Relaxed structures: KMo2AgC2

A uniaxial stress strained KMo2AgC2 along [0001]. Positive strain is tensile. Indices refer to the conventional cell of the ordered crystal (P-6m2). The atoms and the rest of the lattice relaxed, so that the only stress is the imposed one.

KMo2AgC2 (P-6m2), relaxed in PBE (GPAW):
{"group": "P-6m2", "cell": {"a": 3.157, "c": 10.959}, "sites": [["Ag", "1f", "2/3", "1/3", 0.5], ["C", "2g", 0, 0, 0.2066], ["K", "1e", "2/3", "1/3", 0], ["Mo", "2h", "1/3", "2/3", 0.2843]]}

KMo2AgC2 (P-6m2), -1.5% uniaxial strain along [0001], relaxed in PBE (GPAW):
{"group": "P-6m2", "cell": {"a": 3.166, "c": 10.796}, "sites": [["Ag", "1f", "2/3", "1/3", 0.5], ["C", "2g", 0, 0, 0.2068], ["K", "1e", "2/3", "1/3", 0], ["Mo", "2h", "1/3", "2/3", 0.2848]]}

KMo2AgC2 (P-6m2), -0.75% uniaxial strain along [0001], relaxed in PBE (GPAW):
{"group": "P-6m2", "cell": {"a": 3.161, "c": 10.878}, "sites": [["Ag", "1f", "2/3", "1/3", 0.5], ["C", "2g", 0, 0, 0.2067], ["K", "1e", "2/3", "1/3", 0], ["Mo", "2h", "1/3", "2/3", 0.2846]]}

KMo2AgC2 (P-6m2), +0.75% uniaxial strain along [0001], relaxed in PBE (GPAW):
{"group": "P-6m2", "cell": {"a": 3.152, "c": 11.043}, "sites": [["Ag", "1f", "2/3", "1/3", 0.5], ["C", "2g", 0, 0, 0.2065], ["K", "1e", "2/3", "1/3", 0], ["Mo", "2h", "1/3", "2/3", 0.284]]}

KMo2AgC2 (P-6m2), +1.5% uniaxial strain along [0001], relaxed in PBE (GPAW):
{"group": "P-6m2", "cell": {"a": 3.148, "c": 11.125}, "sites": [["Ag", "1f", "2/3", "1/3", 0.5], ["C", "2g", 0, 0, 0.2064], ["K", "1e", "2/3", "1/3", 0], ["Mo", "2h", "1/3", "2/3", 0.2838]]}

KMo2AgC2 (P-6m2), +1.5% uniaxial strain along [0001], other dimensions held, relaxed in PBE (GPAW):
{"group": "P-6m2", "cell": {"a": 3.156, "c": 11.125}, "sites": [["Ag", "1f", "2/3", "1/3", 0.5], ["C", "2g", 0, 0, 0.2069], ["K", "1e", "2/3", "1/3", 0], ["Mo", "2h", "1/3", "2/3", 0.2838]]}
